Relaxed point defects in YSc3O6 (P21/m)

Each is one defect in a periodic cell, named by the atoms that it adds and removes. Nearby atoms may have rearranged, and its site needn't be the most stable one. Unless it was free, the lattice is the bulk crystal's, which may come from another functional.

Mn in place of one Sc atom (MnO48Sc23Y8, charge +4, atomic moments summing to 3.8 μB), loosely relaxed in r2SCAN:
80
Lattice="-5.9269 0 -8.359 8.6502 -6.3667 0.001 -8.6502 -6.3667 -0.001" pbc="T T T"
Sc -8.732 -8.759 -8.27
Sc -8.727 -5.569 -8.269
Sc -0.087 -5.57 -8.278
Sc -8.735 -2.385 -8.271
O -7.048 -10.34 -7.99
O -7.045 -7.157 -7.995
O 1.595 -7.17 -7.992
O -7.039 -3.995 -7.991
O -2.182 -8.746 -7.496
O -10.845 -5.574 -7.485
O -2.19 -5.57 -7.503
O -2.188 -2.398 -7.498
Y -5.946 -2.395 -6.752
Y -5.943 -8.744 -6.744
Y -5.962 -5.581 -6.69
Y 2.683 -5.576 -6.709
O -4.183 -10.329 -6.447
O -4.158 -7.157 -6.443
O -4.169 -3.989 -6.446
O -4.178 -0.817 -6.443
O -8.359 -8.76 -6.208
O 0.296 -8.75 -6.205
O -8.368 -5.572 -6.21
O 0.25 -5.572 -6.221
Sc -2.966 -11.938 -5.584
Sc -2.917 -8.76 -5.575
Sc -2.909 -5.572 -5.569
Sc -2.916 -2.393 -5.571
O -6.358 -10.459 -4.869
Sc -8.509 -7.16 -4.931
O -6.369 -7.184 -4.933
Sc 0.151 -7.16 -4.948
O 2.295 -7.042 -4.863
Sc -8.512 -3.981 -4.931
Sc 0.151 -3.977 -4.947
O -6.365 -3.941 -4.937
O -1.906 -7.165 -4.653
O -10.597 -7.142 -4.653
O -1.905 -3.983 -4.651
O -1.944 -10.373 -4.649
O -4.025 -8.75 -3.703
O -4.014 -5.569 -3.702
O 4.448 -5.571 -3.688
O -4.025 -2.389 -3.702
Mn 2.498 -5.574 -3.47
Sc -6.079 -8.789 -3.425
O 0.447 -8.747 -3.41
Sc 2.572 -8.735 -3.426
O -8.208 -5.579 -3.401
Sc -6.074 -5.578 -3.404
O 0.561 -5.581 -3.404
O 0.447 -2.413 -3.408
Sc -3.069 -10.358 -2.784
Sc -3.025 -7.161 -2.78
Sc 5.584 -7.15 -2.779
Sc -3.022 -3.977 -2.777
O 2.491 -6.969 -2.242
O 2.49 -4.17 -2.239
O -6.164 -7.192 -2.15
O -6.166 -3.956 -2.149
O -1.802 -11.938 -1.952
O -1.778 -8.766 -1.938
O -1.739 -5.574 -1.949
O -1.778 -2.378 -1.934
Y 0.024 -7.164 -1.65
Y 0.027 -3.984 -1.651
Y 0.031 -10.344 -1.639
Y -8.619 -7.171 -1.638
O -3.747 -10.338 -0.847
O -3.724 -7.163 -0.839
O 4.9 -7.169 -0.845
O -3.726 -3.983 -0.841
O 1.178 -8.704 -0.416
O -7.5 -5.571 -0.386
O 1.155 -5.577 -0.381
O 1.177 -2.436 -0.415
Sc 2.826 -10.345 -0.084
Sc -5.827 -7.166 -0.088
Sc 2.822 -7.152 -0.086
Sc 2.822 -3.996 -0.092

Mn in place of one Sc atom (MnO48Sc23Y8, charge +2, atomic moments summing to 2.1 μB), loosely relaxed in r2SCAN:
80
Lattice="-5.9269 0 -8.359 8.6502 -6.3667 0.001 -8.6502 -6.3667 -0.001" pbc="T T T"
Sc -8.742 -8.757 -8.279
Sc -8.734 -5.57 -8.271
Sc -0.099 -5.573 -8.285
Sc -8.746 -2.386 -8.281
O -7.05 -10.343 -7.992
O -7.05 -7.165 -7.994
O 1.599 -7.174 -7.991
O -7.048 -3.985 -7.993
O -2.178 -8.745 -7.497
O -10.833 -5.571 -7.479
O -2.182 -5.573 -7.496
O -2.176 -2.399 -7.496
Y -5.947 -8.753 -6.746
Y -5.962 -5.578 -6.704
Y 2.683 -5.577 -6.716
Y -5.949 -2.403 -6.749
O -4.176 -10.329 -6.452
O -4.172 -0.817 -6.452
O -4.156 -7.16 -6.446
O -4.158 -3.986 -6.447
O -8.36 -8.764 -6.205
O 0.288 -8.748 -6.205
O -8.368 -5.573 -6.206
O 0.25 -5.572 -6.218
Sc -2.966 -11.939 -5.593
Sc -2.92 -8.759 -5.586
Sc -2.917 -5.573 -5.577
Sc -2.92 -2.386 -5.584
O -6.364 -10.469 -4.871
Sc -8.498 -7.163 -4.929
O -6.37 -7.19 -4.941
Sc 0.156 -7.165 -4.945
O 2.285 -7.044 -4.871
Sc -8.5 -3.981 -4.931
Sc 0.156 -3.977 -4.943
O -6.369 -3.945 -4.94
O -1.941 -10.371 -4.657
O -1.905 -7.164 -4.659
O -10.592 -7.141 -4.659
O -1.905 -3.983 -4.659
O -4.021 -8.752 -3.698
O -4.01 -5.57 -3.694
O 4.455 -5.571 -3.683
O -4.021 -2.392 -3.698
Mn 2.497 -5.571 -3.472
Sc -6.083 -8.786 -3.428
O 0.455 -8.742 -3.406
Sc 2.568 -8.729 -3.429
O -8.199 -5.575 -3.404
Sc -6.078 -5.575 -3.409
O 0.563 -5.575 -3.398
O 0.454 -2.409 -3.406
Sc -3.058 -10.357 -2.771
Sc -3.013 -7.168 -2.768
Sc 5.592 -7.156 -2.768
Sc -3.01 -3.974 -2.767
O -6.161 -7.19 -2.154
O 2.491 -6.983 -2.246
O 2.489 -4.156 -2.242
O -6.166 -3.956 -2.153
O -1.81 -11.939 -1.94
O -1.786 -8.768 -1.922
O -1.741 -5.572 -1.945
O -1.785 -2.375 -1.921
Y 0.033 -10.344 -1.64
Y -8.617 -7.162 -1.641
Y 0.031 -7.153 -1.642
Y 0.034 -3.987 -1.642
O -3.764 -10.343 -0.851
O 4.885 -7.168 -0.851
O -3.737 -7.156 -0.845
O -3.739 -3.988 -0.848
O 1.172 -8.706 -0.413
O -7.502 -5.57 -0.385
O 1.144 -5.574 -0.362
O 1.174 -2.433 -0.412
Sc 2.83 -10.345 -0.08
Sc -5.822 -7.166 -0.079
Sc 2.818 -7.145 -0.086
Sc 2.822 -4.001 -0.087

Mn in place of one Sc atom (MnO48Sc23Y8, atomic moments summing to 3.9 μB), loosely relaxed in r2SCAN:
80
Lattice="-5.9269 0 -8.359 8.6502 -6.3667 0.001 -8.6502 -6.3667 -0.001" pbc="T T T"
Sc -8.743 -8.747 -8.287
Sc -8.729 -5.572 -8.283
Sc -0.088 -5.572 -8.275
Sc -8.747 -2.397 -8.29
O -7.071 -10.349 -7.99
O -7.061 -7.163 -8
O 1.57 -7.168 -7.993
O -7.061 -3.991 -7.998
O -2.181 -8.762 -7.513
O -10.829 -5.571 -7.499
O -2.165 -5.573 -7.5
O -2.177 -2.38 -7.508
Y -5.96 -8.756 -6.73
Y -5.96 -5.582 -6.719
Y 2.679 -5.585 -6.7
Y -5.965 -2.396 -6.733
O -4.153 -10.346 -6.443
O -4.141 -7.166 -6.439
O -4.143 -3.978 -6.438
O -4.148 -0.797 -6.442
O 0.23 -8.774 -6.213
O -8.407 -8.745 -6.211
O -8.402 -5.574 -6.212
O 0.266 -5.572 -6.194
Sc -2.947 -11.939 -5.613
Sc -2.913 -8.756 -5.597
Sc -2.913 -5.572 -5.594
Sc -2.915 -2.389 -5.595
O -6.376 -10.326 -4.974
O -6.385 -7.157 -4.96
O 2.267 -7.212 -4.993
O -6.387 -3.987 -4.962
Sc -8.5 -7.156 -4.926
Sc 0.185 -7.188 -4.947
Sc -8.503 -3.99 -4.925
Sc 0.184 -3.96 -4.942
O -1.897 -7.162 -4.666
O -10.595 -7.14 -4.652
O -1.896 -3.984 -4.666
O -1.946 -10.373 -4.65
O -4.01 -8.743 -3.7
O -4.003 -5.572 -3.694
O 4.474 -5.572 -3.654
O -4.01 -2.401 -3.699
Sc -6.085 -8.771 -3.429
O 0.446 -8.755 -3.409
Sc 2.565 -8.742 -3.438
O -8.209 -5.574 -3.4
Sc -6.083 -5.573 -3.428
O 0.617 -5.573 -3.383
Mn 2.545 -5.568 -3.395
O 0.446 -2.391 -3.408
Sc -3.054 -10.349 -2.76
Sc -2.988 -7.164 -2.774
Sc 5.597 -7.162 -2.761
Sc -2.986 -3.981 -2.774
O -6.186 -7.164 -2.154
O 2.479 -7.142 -2.176
O -6.186 -3.976 -2.156
O 2.475 -3.98 -2.155
O -1.719 -5.573 -1.961
O -1.813 -11.939 -1.936
O -1.788 -8.766 -1.922
O -1.788 -2.379 -1.923
Y 0.025 -10.338 -1.634
Y -8.625 -7.161 -1.632
Y 0.067 -7.164 -1.632
Y 0.069 -3.968 -1.629
O -3.741 -7.15 -0.866
O -3.742 -3.996 -0.867
O -3.754 -10.344 -0.845
O 4.892 -7.167 -0.847
O 1.144 -8.75 -0.377
O -7.521 -5.568 -0.371
O 1.154 -5.57 -0.36
O 1.14 -2.384 -0.371
Sc 2.812 -10.349 -0.087
Sc -5.839 -7.163 -0.086
Sc 2.826 -7.158 -0.088
Sc 2.827 -3.984 -0.084

Mn in place of one Sc atom (MnO48Sc23Y8, charge -2, atomic moments summing to 4 μB), loosely relaxed in r2SCAN:
80
Lattice="-5.9269 0 -8.359 8.6502 -6.3667 0.001 -8.6502 -6.3667 -0.001" pbc="T T T"
Sc -8.735 -8.756 -8.296
Sc -8.76 -5.572 -8.285
Sc -0.064 -5.572 -8.286
Sc -8.736 -2.388 -8.296
O -7.064 -10.353 -8.003
O -7.08 -7.163 -8.008
O 1.586 -7.163 -8.002
O -7.08 -3.987 -8.009
O -2.163 -8.753 -7.497
O -10.826 -5.573 -7.523
O -2.166 -5.572 -7.499
O -2.163 -2.392 -7.497
Y -5.966 -8.756 -6.739
Y -5.975 -5.576 -6.737
Y 2.74 -5.576 -6.72
Y -5.967 -2.403 -6.738
O -4.195 -10.278 -6.48
O -4.16 -7.154 -6.451
O -4.16 -3.989 -6.45
O -4.197 -0.869 -6.481
O -8.375 -8.757 -6.223
O 0.275 -8.751 -6.222
O -8.369 -5.571 -6.223
O 0.275 -5.571 -6.216
Mn -2.912 -11.938 -5.577
Sc -2.941 -8.786 -5.6
Sc -2.94 -5.572 -5.604
Sc -2.941 -2.357 -5.599
O -6.373 -10.351 -4.942
Sc -8.509 -7.16 -4.934
O -6.376 -7.164 -4.948
Sc 0.155 -7.161 -4.934
O 2.277 -7.158 -4.941
Sc -8.509 -3.98 -4.935
O -6.376 -3.979 -4.946
Sc 0.155 -3.98 -4.935
O -1.918 -7.162 -4.674
O -1.917 -3.984 -4.674
O -1.892 -10.296 -4.625
O -10.543 -7.216 -4.626
O -4.015 -8.753 -3.694
O -4.011 -5.571 -3.695
O -4.015 -2.389 -3.693
O 4.623 -5.571 -3.638
Sc -6.084 -8.756 -3.432
Sc 2.566 -8.759 -3.431
O 0.456 -8.748 -3.416
O -8.198 -5.572 -3.419
Sc -6.083 -5.574 -3.437
O 0.447 -5.573 -3.415
Sc 2.574 -5.573 -3.423
O 0.456 -2.398 -3.416
Sc -2.986 -10.357 -2.785
Sc -2.983 -7.165 -2.774
Sc -2.984 -3.978 -2.774
Sc -2.986 -0.786 -2.785
O -6.199 -7.162 -2.145
O 2.455 -7.167 -2.142
O -6.199 -3.984 -2.146
O 2.455 -3.978 -2.142
O -1.754 -11.938 -1.918
O -1.762 -8.749 -1.916
O -1.774 -5.572 -1.925
O -1.762 -2.395 -1.917
Y 0.047 -10.336 -1.633
Y -8.604 -7.162 -1.635
Y 0.041 -7.155 -1.632
Y 0.041 -3.978 -1.632
O -3.744 -10.349 -0.865
O -3.756 -7.171 -0.877
O 4.906 -7.161 -0.864
O -3.757 -3.973 -0.878
O 1.139 -8.737 -0.376
O -7.499 -5.569 -0.363
O 1.147 -5.569 -0.364
O 1.137 -2.401 -0.377
Sc 2.81 -10.354 -0.063
Sc -5.839 -7.158 -0.064
Sc 2.813 -7.166 -0.076
Sc 2.813 -3.978 -0.076

Mn in place of one Sc atom (MnO48Sc23Y8, charge +1, atomic moments summing to 2.9 μB), loosely relaxed in r2SCAN:
80
Lattice="-5.9269 0 -8.359 8.6502 -6.3667 0.001 -8.6502 -6.3667 -0.001" pbc="T T T"
Sc -8.76 -8.71 -8.268
Sc -0.111 -5.569 -8.284
Sc -8.759 -2.43 -8.267
O -7.082 -10.329 -7.992
O 1.567 -7.181 -7.992
O -7.068 -7.05 -8.037
O -7.066 -4.091 -8.034
O -2.172 -8.79 -7.527
O -2.165 -5.569 -7.507
O -2.171 -2.349 -7.526
O -11.038 -5.571 -7.447
Y -5.967 -8.758 -6.727
Y -5.886 -5.575 -6.699
Y 2.644 -5.577 -6.738
Y -5.969 -2.387 -6.728
O -4.21 -10.29 -6.423
O -4.128 -7.161 -6.441
O -8.454 -5.57 -6.397
O -4.13 -3.978 -6.441
O -4.211 -0.849 -6.423
O 0.271 -8.765 -6.224
O -8.378 -8.741 -6.227
O 0.236 -5.569 -6.207
Sc -2.966 -11.936 -5.569
Sc -2.929 -8.756 -5.597
Sc -2.885 -5.569 -5.583
Sc -2.928 -2.384 -5.597
O -6.399 -10.343 -4.954
O 2.25 -7.161 -4.952
Sc -8.508 -7.13 -4.994
O -6.386 -7.143 -4.974
Sc -8.507 -4.007 -4.993
O -6.386 -3.994 -4.975
Sc 0.153 -7.171 -4.939
Sc 0.152 -3.965 -4.939
O -1.926 -10.348 -4.669
O -10.576 -7.159 -4.671
O -1.922 -7.165 -4.628
O -1.922 -3.974 -4.628
O -4.015 -8.745 -3.682
O -3.992 -5.569 -3.682
O 4.618 -5.569 -3.666
O -4.015 -2.394 -3.682
O -8.197 -5.571 -3.457
O 0.445 -8.781 -3.419
Sc 2.554 -8.764 -3.434
Sc -6.096 -8.744 -3.434
Sc -6.078 -5.571 -3.416
O 0.427 -5.57 -3.402
Sc 2.554 -5.57 -3.436
O 0.446 -2.361 -3.418
Sc -3.017 -10.346 -2.762
Sc -3.04 -7.18 -2.755
Sc -3.041 -3.96 -2.754
Sc -3.017 -0.794 -2.761
O 2.46 -7.17 -2.161
O 2.46 -3.969 -2.161
O -6.094 -7.163 -2.134
O -6.093 -3.975 -2.135
O -1.786 -11.937 -1.922
O -1.804 -8.728 -1.909
O -1.722 -5.57 -1.854
O -1.805 -2.414 -1.909
Y 0.086 -7.17 -1.663
Y 0.085 -3.958 -1.662
Y 0.009 -10.335 -1.64
Y -8.642 -7.16 -1.642
O -3.758 -10.318 -0.853
O 4.893 -7.189 -0.852
O -3.582 -6.939 -0.72
O -3.585 -4.199 -0.72
O 1.106 -8.748 -0.374
O -7.566 -5.567 -0.397
O 1.177 -5.566 -0.377
O 1.108 -2.385 -0.373
Sc 2.828 -7.166 -0.085
Mn -2.442 -5.571 -0.077
Sc 2.828 -3.974 -0.086
Sc 2.773 -10.378 -0.033
Sc -5.881 -7.131 -0.032

Mn in place of one Sc atom (MnO108Sc53Y18, charge -1, atomic moments summing to 4.8 μB), relaxed in r2SCAN:
180
Lattice="-8.6502 -9.55 -0.001 2.7233 -9.55 -8.358 5.9269 -9.55 8.359" pbc="T T T"
O 1.587 -10.344 -7.991
O -2.169 -15.119 -7.503
Y -5.961 -18.304 -6.666
Y 2.682 -11.942 -6.729
O -4.133 -19.894 -6.438
O -4.133 -16.716 -6.439
O 0.26 -15.126 -6.21
O 0.234 -11.945 -6.211
Sc -2.914 -18.306 -5.582
Sc -2.918 -15.124 -5.593
Sc -2.906 -11.937 -5.594
O -6.38 -16.622 -5.014
O 2.276 -13.551 -4.963
O 2.27 -10.436 -5.013
Sc 0.166 -16.712 -4.934
Sc 0.166 -13.525 -4.936
Sc 0.19 -10.336 -4.916
O -1.901 -19.903 -4.665
O -1.903 -16.708 -4.666
O -1.911 -13.532 -4.667
O -1.908 -10.346 -4.67
O -3.97 -18.306 -3.7
O -3.997 -15.121 -3.693
O 4.651 -15.122 -3.689
O -3.999 -11.936 -3.693
O 4.654 -11.94 -3.69
O 0.461 -21.491 -3.404
O 0.461 -18.307 -3.404
Sc 2.575 -18.301 -3.425
Sc -6.075 -15.156 -3.432
O 0.458 -15.127 -3.404
Sc 2.572 -15.11 -3.427
Sc -6.075 -11.947 -3.424
O 0.452 -11.945 -3.405
Sc 2.574 -11.903 -3.432
O 0.439 -8.753 -3.409
Mn 2.615 -8.754 -3.37
O 0.452 -5.561 -3.404
Sc -2.997 -23.075 -2.765
Sc -3.009 -19.885 -2.77
Sc -3.009 -16.724 -2.771
Sc 5.656 -16.711 -2.762
Sc -2.996 -13.533 -2.767
Sc -2.983 -10.346 -2.766
O -6.177 -13.53 -2.156
O 2.469 -13.529 -2.155
O 2.475 -19.895 -2.149
O 2.475 -16.712 -2.15
O 2.453 -10.403 -2.111
O -6.175 -10.345 -2.147
O 2.454 -7.105 -2.111
O -1.764 -24.671 -1.918
O -1.762 -21.49 -1.917
O -1.759 -18.304 -1.913
O -1.764 -15.118 -1.915
O -1.765 -11.939 -1.918
O -1.767 -8.754 -1.916
O -1.765 -5.569 -1.921
Y 0.046 -23.079 -1.626
Y 0.043 -19.895 -1.628
Y 0.044 -16.71 -1.629
Y 0.049 -13.527 -1.63
Y 0.075 -10.341 -1.64
Y 0.076 -7.168 -1.639
Y 0.052 -3.982 -1.629
O -3.735 -19.895 -0.853
O 4.908 -19.891 -0.857
O -3.736 -16.716 -0.854
O 4.909 -16.716 -0.856
O -3.743 -13.53 -0.86
O 4.906 -13.53 -0.858
O -3.741 -10.348 -0.859
O -3.741 -7.161 -0.859
O 1.148 -24.668 -0.366
O 1.145 -21.486 -0.367
O 1.15 -18.304 -0.365
O 1.145 -15.123 -0.366
O 1.136 -11.955 -0.351
O -7.502 -11.937 -0.366
O 1.153 -8.754 -0.358
O 1.137 -5.553 -0.352
Sc 2.821 -23.08 -0.077
Sc 2.824 -19.891 -0.077
Sc 2.824 -16.713 -0.078
Sc -5.83 -13.534 -0.085
Sc 2.817 -13.523 -0.086
Sc -5.826 -10.344 -0.071
Sc 2.828 -10.344 -0.086
Sc -5.826 -7.168 -0.07
Sc 2.828 -7.164 -0.086
Sc -2.807 -21.49 0.077
Sc 5.839 -21.484 0.081
Sc -2.805 -18.305 0.081
Sc 5.859 -18.304 0.085
Sc -2.807 -15.121 0.075
Sc 5.838 -15.123 0.083
Sc -2.807 -11.938 0.073
Sc -2.804 -8.754 0.072
Sc -2.806 -5.568 0.075
O -1.139 -23.074 0.366
O -1.128 -19.894 0.371
O -1.128 -16.713 0.371
O 7.514 -16.713 0.369
O -1.137 -13.534 0.37
O -1.129 -10.347 0.364
O -1.129 -7.166 0.363
O -1.144 -3.98 0.362
O 3.751 -21.485 0.849
O 3.75 -15.118 0.848
O 3.764 -18.302 0.861
O -4.889 -15.119 0.856
O -4.892 -11.941 0.854
O 3.759 -11.94 0.857
O -4.883 -8.755 0.856
O 3.766 -8.754 0.862
Y -0.041 -24.665 1.63
Y -0.032 -21.487 1.632
Y -0.029 -18.302 1.633
Y -0.03 -15.121 1.629
Y -0.034 -11.939 1.626
Y -0.033 -8.757 1.625
Y -0.038 -5.571 1.627
O 1.784 -23.077 1.918
O 1.782 -19.894 1.919
O 1.783 -16.712 1.92
O 1.782 -13.531 1.924
O 1.781 -10.347 1.924
O 1.781 -7.162 1.923
O 1.785 -3.979 1.922
O 6.161 -15.11 2.148
O -2.458 -11.94 2.149
O -2.456 -8.757 2.149
O -2.463 -21.479 2.151
O -2.454 -18.303 2.155
O 6.206 -18.303 2.156
O -2.457 -15.124 2.152
Sc 3.021 -18.304 2.769
Sc 3.024 -15.121 2.763
Sc -5.642 -11.936 2.764
Sc 3.012 -11.936 2.762
Sc 3.011 -8.753 2.761
Sc 3.009 -5.57 2.762
O -0.447 -23.056 3.395
Sc -2.557 -19.896 3.432
O -0.442 -19.89 3.406
Sc -2.557 -16.713 3.431
O -0.441 -16.711 3.409
Sc 6.117 -16.721 3.443
Sc -2.558 -13.531 3.425
O -0.443 -13.531 3.407
Sc 6.095 -13.531 3.425
Sc -2.557 -10.347 3.424
O -0.442 -10.348 3.407
O -0.443 -7.169 3.403
O -4.632 -16.712 3.691
O 4.019 -16.711 3.69
O -4.63 -13.531 3.692
O 4.016 -13.524 3.694
O 4.017 -10.343 3.692
O 1.928 -18.304 4.669
O 1.927 -15.123 4.667
O 1.926 -11.936 4.669
O 1.928 -8.754 4.67
Sc -0.145 -18.308 4.939
Sc -0.146 -15.124 4.938
Sc -0.147 -11.936 4.934
O -2.265 -21.48 4.957
O -2.262 -18.302 4.96
O -2.262 -15.122 4.956
Sc 2.944 -16.714 5.593
Sc 2.933 -13.53 5.594
Sc 2.935 -10.345 5.597
O -0.249 -16.714 6.213
O -0.249 -13.529 6.208
O 4.161 -11.936 6.439
O 4.165 -8.754 6.44
Y -2.671 -19.895 6.744
Y -2.673 -16.713 6.745
O 2.181 -13.528 7.499
O -1.578 -18.303 8.009
